Relaxed crystal structures

In2AsP (P-4m2), relaxed in r2SCAN:
{"group": "P-4m2", "cell": {"a": 4.244, "c": 6.01}, "sites": [["In", "2g", 0, 0.5, 0.2579], ["As", "1a", 0, 0, 0], ["P", "1c", 0.5, 0.5, 0.5]]}
